Relaxed surfaces of Hf3GeC2 (R-3m)

Miller indices refer to the conventional cell with roughly a = 3.3 Å, c = 56.2 Å. A slab's termination, or an adsorbate's site, needn't be the most stable one. Unless it was free, the lattice is the bulk crystal's, which may come from another functional.

A (10-14) slab (16 C, 8 Ge and 24 Hf atoms), relaxed in r2SCAN:
48
Lattice="3.3008 0 0 0 19.1225 0 0 0 28.4803" pbc="T T F"
Ge 0 1.82 7.416
Hf 1.65 3.962 8.182
C 0 5.262 8.846
Hf 1.65 0.093 8.886
Hf 1.65 6.812 9.61
C 0 18.156 9.964
C 0 8.28 10.102
Ge 1.65 2.345 10.313
Hf 1.65 9.727 10.801
Hf 0 4.501 11.007
Hf 1.65 17.076 11.13
C 0 11.347 11.269
Hf 0 0.568 11.72
C 1.65 5.863 11.662
Hf 1.65 12.693 11.864
Ge 0 15.033 12.156
Hf 0 7.43 12.311
C 1.65 18.59 12.809
C 1.65 8.941 12.864
Ge 0 2.904 13.278
Hf 0 10.438 13.475
Hf 1.65 5.11 13.839
Hf 0 17.507 13.948
C 1.65 12.061 14.014
Hf 1.65 1.046 14.532
C 0 6.492 14.467
Hf 0 13.443 14.641
Hf 1.65 8.114 15.005
Ge 1.65 15.648 15.202
C 0 9.612 15.616
C 0 19.085 15.671
Hf 1.65 11.122 16.169
Ge 1.65 3.52 16.324
Hf 0 5.86 16.616
C 0 12.69 16.818
Hf 1.65 17.985 16.761
C 1.65 7.206 17.211
Hf 0 1.477 17.351
Hf 1.65 14.052 17.474
Hf 0 8.826 17.679
Ge 0 16.208 18.168
C 1.65 10.272 18.379
C 1.65 0.397 18.516
Hf 0 11.74 18.87
C 1.65 13.291 19.634
Hf 0 18.459 19.594
Hf 0 14.591 20.298
Ge 1.65 16.733 21.064

A (0001) slab (4 C, 2 Ge and 6 Hf atoms), relaxed in r2SCAN with the first 5 atoms held:
12
Lattice="3.3008 0 0 -1.6504 2.8585 0 0 0 31.6235" pbc="T T F"
Hf 0 1.906 12.682
C 1.65 0.953 14.108
Hf 0 0 15.276
Ge 0 1.906 17.391
Hf 0 0 19.514
Hf 0 0 7.525
C 0 1.906 8.649
Hf 1.65 0.953 10.107
C 0 0 11.394
C 1.65 0.953 20.745
Hf 0 1.906 22.017
Ge 0 0 24.302

A (10-17) slab (16 C, 8 Ge and 24 Hf atoms), relaxed in r2SCAN with the first 21 atoms held:
48
Lattice="3.3008 0 0 -1.6504 19.8905 0 0 0 27.3177" pbc="T T F"
Hf 1.65 4.845 11.465
C 0 18.932 11.508
Hf 0 13.129 11.55
Ge 1.65 15.441 11.739
C 0 6.264 11.971
Hf 1.65 7.927 12.39
Hf 1.65 18.08 12.822
Hf 1.65 0.852 12.886
C 0 9.466 12.854
Hf 1.65 11.005 13.318
C 0 12.668 13.737
Ge 1.65 3.491 13.969
C 0 0 14.201
Hf 0 5.803 14.158
Hf 1.65 14.087 14.243
Ge 0 16.4 14.432
C 1.65 7.223 14.664
Hf 0 8.886 15.083
C 1.65 10.425 15.547
Hf 0 19.039 15.515
Hf 0 1.81 15.579
Hf 0 18.847 7.652
Ge 1.65 1.538 8.214
C 1.65 17.993 8.793
Hf 0 3.831 8.886
C 1.65 5.246 9.242
Hf 0 6.953 9.814
C 1.651 8.495 10.135
Hf 0 17.162 10.175
Hf 1.65 19.868 10.216
Hf 0 10.047 10.709
C 1.651 11.716 11.048
Ge 0 2.534 11.309
Hf 0 11.979 15.961
C 1.65 13.608 16.439
Ge -0.001 4.394 16.654
Hf 1.65 6.809 16.847
C 1.65 0.907 16.928
Hf -0.001 15.06 16.885
Ge 1.65 17.377 17.155
C 0 8.198 17.355
Hf 1.65 9.866 17.687
Hf 0 0.033 18.136
C 0 11.391 18.247
Hf 1.65 12.93 18.566
C -0.001 14.594 19.124
Hf 1.65 16.004 19.502
Ge -0.001 18.295 19.761

A (10-11) slab (16 C, 8 Ge and 24 Hf atoms), relaxed in r2SCAN with the first 26 atoms held:
48
Lattice="3.3008 0 0 -1.6504 18.763 0 0 0 29.7236" pbc="T T F"
Hf 1.65 10.795 11.888
C 1.65 6.786 12.091
C 1.65 0.145 12.429
C 0 12.267 12.767
Hf 0 8.258 12.971
Ge 0 3.555 13.21
Hf 1.65 17.715 13.444
Hf 1.65 13.482 13.659
C 1.65 9.599 13.856
Hf 1.65 5.716 14.054
Hf 1.65 1.483 14.269
Ge 0 15.643 14.503
Hf 0 10.94 14.742
C 0 6.931 14.946
C 0 0.29 15.284
C 1.65 12.413 15.622
Hf 1.65 8.404 15.825
Ge 1.65 3.701 16.065
Hf 0 17.86 16.299
Hf 0 13.627 16.514
C 0 9.744 16.711
Hf 0 5.862 16.909
Hf 0 1.629 17.124
Ge 1.65 15.788 17.358
Hf 1.65 11.085 17.597
C 1.65 7.076 17.801
Ge 0 3.279 7.569
Hf 1.651 5.386 8.47
Hf 1.651 1.278 8.686
C 0 6.638 9.23
C 0.001 0.042 9.546
Hf 1.65 8.057 10.229
Ge 1.651 3.411 10.344
Hf 0 17.614 10.619
C 0 9.468 10.958
Hf 0 5.542 11.242
Hf 0 1.359 11.474
Ge 1.651 15.492 11.628
C 1.65 0.404 18.208
C 0 12.566 18.488
Hf 0 8.563 18.597
Hf 1.65 17.903 19.06
Hf 1.65 13.869 19.351
C 1.65 9.885 19.577
Hf 0 11.266 20.295
Ge 0 16.054 20.615
C 1.65 12.694 21.361
Hf 0 13.843 22.089

A (0001) slab (16 C, 8 Ge and 24 Hf atoms), relaxed in r2SCAN with the first 20 atoms held:
48
Lattice="6.6015 0 0 -3.3008 5.7171 0 0 0 31.6235" pbc="T T F"
Hf 0 1.906 12.682
Hf 3.301 1.906 12.682
Hf -1.65 4.764 12.682
Hf 1.65 4.764 12.682
C 1.65 0.953 14.108
C 4.951 0.953 14.108
C 0 3.811 14.108
C 3.301 3.811 14.108
Hf 0 0 15.276
Hf 3.301 0 15.276
Hf -1.65 2.859 15.276
Hf 1.65 2.859 15.276
Ge 0 1.906 17.391
Ge 3.301 1.906 17.391
Ge -1.65 4.764 17.391
Ge 1.65 4.764 17.391
Hf 0 0 19.514
Hf 3.301 0 19.514
Hf -1.65 2.859 19.514
Hf 1.65 2.859 19.514
Hf 0 0 7.521
Hf 3.3 0 7.522
Hf -1.65 2.858 7.521
Hf 1.65 2.859 7.521
C 0 1.906 8.648
C 3.301 1.906 8.648
C -1.65 4.764 8.648
C 1.65 4.764 8.647
Hf 1.65 0.953 10.105
Hf 4.951 0.953 10.105
Hf 0 3.811 10.105
Hf 3.301 3.811 10.105
C 0 0 11.394
C 3.301 0 11.394
C -1.651 2.859 11.394
C 1.65 2.859 11.394
C 1.647 0.955 20.722
C 3.28 3.823 20.723
C 4.957 0.942 20.77
C 0.013 3.812 20.77
Hf 0.032 1.887 22.016
Hf 3.312 1.922 21.955
Hf -1.659 4.746 21.955
Hf 1.673 4.751 22.078
Ge 0.099 0.161 24.227
Ge 2.719 0.336 24.166
Ge 1.56 2.692 24.227
Ge 3.957 3.433 24.413

A (1 0 -1 13) slab (40 C, 20 Ge and 60 Hf atoms), relaxed in r2SCAN:
120
Lattice="6.6015 0 0 -1.6504 22.4629 0 0 0 26.9232" pbc="T T F"
C 6.522 0.067 7.651
Ge 0.7 4.608 8.029
Hf -0.115 2.034 8.332
Ge 3.578 18.935 8.258
Hf 3.147 2.091 8.373
Ge 3.34 4.783 8.465
Ge 1.115 19.359 8.494
Hf 1.715 7.103 8.731
Hf 5.006 7.079 8.696
Hf 3.223 21.789 8.691
C 0.054 8.534 8.81
C 3.389 8.534 8.798
C 0.043 11.855 8.815
C 3.34 11.858 8.821
C 0.043 15.172 8.781
C 3.349 15.155 8.806
Hf -0.112 21.891 8.808
Hf 1.7 10.303 8.922
Hf 4.998 10.293 8.915
Hf 1.683 13.46 8.938
Hf 4.986 13.46 8.94
Hf 1.697 16.62 8.88
Hf 4.944 16.605 8.861
C 4.832 1.575 9.726
C 1.566 1.563 9.759
Hf 1.616 3.731 10.728
Hf 4.886 3.723 10.699
Ge 4.86 20.651 10.687
Ge 1.62 20.739 10.845
Hf 0.044 8.684 11.08
Hf 3.352 8.688 11.093
C 4.993 10.205 11.148
C 1.675 13.525 11.144
C 4.977 13.523 11.143
C 1.646 16.825 11.086
C 4.962 16.858 11.062
Hf 3.272 18.364 11.132
Hf 3.234 1.082 11.245
C 1.691 10.207 11.156
Hf 0.032 11.9 11.178
Hf 3.332 11.9 11.178
Hf 0.016 15.13 11.178
Hf 3.314 15.123 11.187
Hf 0.003 18.372 11.159
Hf 6.512 1.115 11.259
Ge 1.701 6.42 11.333
Ge 5.004 6.386 11.263
C -0.035 3.188 12.191
C 3.271 3.189 12.191
Ge -0.113 22.288 13.118
Ge 3.253 22.272 13.111
Hf 0.005 5.247 13.233
Hf 3.327 5.259 13.24
Hf 1.687 10.338 13.422
Hf 4.983 10.33 13.407
C -0.027 18.497 13.392
C 3.272 18.502 13.396
C 0.027 11.847 13.531
C 3.33 11.843 13.527
Hf 1.66 13.547 13.471
Hf 4.961 13.55 13.465
C 0 15.172 13.462
C 3.301 15.172 13.462
Hf 1.641 16.795 13.458
Hf 4.942 16.798 13.453
Hf 1.619 20.015 13.516
Hf 4.914 20.006 13.502
Hf 1.646 2.635 13.691
Hf 4.925 2.623 13.683
Ge 0.113 8.057 13.805
Ge 3.349 8.073 13.813
C 1.685 4.694 14.732
C 4.981 4.693 14.732
Ge -0.051 1.462 15.59
Ge 3.248 1.496 15.66
Hf 1.74 6.766 15.664
Hf 5.017 6.8 15.678
Hf -0.016 15.214 15.745
Hf 3.287 15.222 15.737
Hf -0.032 18.445 15.745
Hf 3.269 18.444 15.745
Hf -0.003 11.973 15.764
Hf 3.33 11.981 15.791
C 4.955 13.52 15.837
C 1.624 16.821 15.781
C 4.927 16.82 15.779
C 1.609 20.14 15.775
C 4.91 20.137 15.767
Hf -0.044 21.661 15.844
Hf 3.25 21.656 15.83
C 1.64 13.486 15.861
Ge 4.982 9.605 16.078
Hf 0.034 4.151 16.195
Hf 3.365 4.158 16.224
Ge 1.741 9.694 16.236
C 0.084 6.319 17.164
C 3.42 6.307 17.198
Hf 4.905 13.725 18.043
Hf 1.615 16.885 17.983
Hf 4.918 16.885 17.985
Hf 4.902 20.042 18.001
Hf 1.604 20.051 18.008
Hf 0.112 8.454 18.115
Hf 1.657 13.74 18.062
C -0.043 15.173 18.143
C 3.252 15.19 18.117
C -0.043 18.489 18.108
C 3.262 18.486 18.102
C -0.054 21.811 18.113
C 3.213 21.81 18.126
Hf 3.246 0.802 18.227
Hf 6.537 0.778 18.192
Hf 3.379 8.555 18.233
Ge 5.487 10.986 18.429
Ge 4.912 3.098 18.458
Hf 1.765 5.848 18.591
Hf 5.105 5.791 18.551
Ge 3.024 11.41 18.665
Ge 0.95 3.273 18.894
C 1.73 7.814 19.273
